Relaxed structures from a DFT study of the aqueous cleavage of the Si-Cl bond of SiCl2(OH)-Cl by HF; 3 further explicit waters

They can include metastable forms and fragments. Learned potentials proposed many of the starting structures.

The reactants' complex (3 Cl, 1 F, 8 H, 4 O and 1 Si atoms, singlet), relaxed in B3LYP-D4 in a continuum of water:
17
pbc="F F F"
O -0.637 1.38 -0.188
Si 0.419 2.149 -1.114
Cl -0.429 2.415 -2.957
Cl 0.924 3.985 -0.349
Cl 2.154 1.075 -1.342
F 1.264 -1.637 1.791
O -0.015 0.709 2.186
O 0.537 -2.512 -0.322
O -1.582 -1.104 -1.119
H -0.407 1.12 0.785
H 0.966 -2.009 0.871
H -0.791 0.558 2.749
H 0.439 -0.162 2.12
H -0.265 -2.002 -0.64
H 1.216 -2.394 -1.005
H -1.391 -0.201 -0.787
H -2.403 -1.37 -0.678

The products' complex (3 Cl, 1 F, 8 H, 4 O and 1 Si atoms, singlet), relaxed in B3LYP-D4 in a continuum of water:
17
pbc="F F F"
O -2.066 0.589 0.68
Si -1.206 1.71 1.415
Cl -0.281 1.057 3.111
Cl -2.4 3.307 1.827
Cl -1.183 -2.242 0.33
F -0.032 2.27 0.468
O 1.712 -1.149 0.822
O -0.379 -0.691 -2.283
O 1.542 0.442 -1.116
H -1.771 -0.371 0.588
H -0.698 -1.292 -1.566
H 2.378 -1.843 0.689
H 1.685 -0.202 -0.297
H 0.836 -1.605 0.761
H -0.101 -1.273 -3.009
H 1.204 1.284 -0.754
H 0.761 0.008 -1.666

An intermediate (3 Cl, 1 F, 8 H, 4 O and 1 Si atoms, singlet), relaxed in B3LYP-D4 in a continuum of water:
17
pbc="F F F"
O -1.259 0.258 -1.063
Si -1.874 -0.987 -0.127
Cl -1.272 -1.184 1.886
Cl -3.246 -2.395 -0.891
Cl -3.596 0.38 0.491
F -0.588 -1.963 -0.622
O 2.121 -1.462 -0.271
O 1.276 0.901 -0.725
O 1.305 2.163 1.509
H -1.801 1.064 -1.063
H 1.248 -1.892 -0.377
H 1.714 -0.018 -0.559
H 2.684 -1.844 -0.963
H 0.308 0.698 -0.922
H 1.289 1.419 0.163
H 1.033 3.091 1.416
H 0.657 1.771 2.118
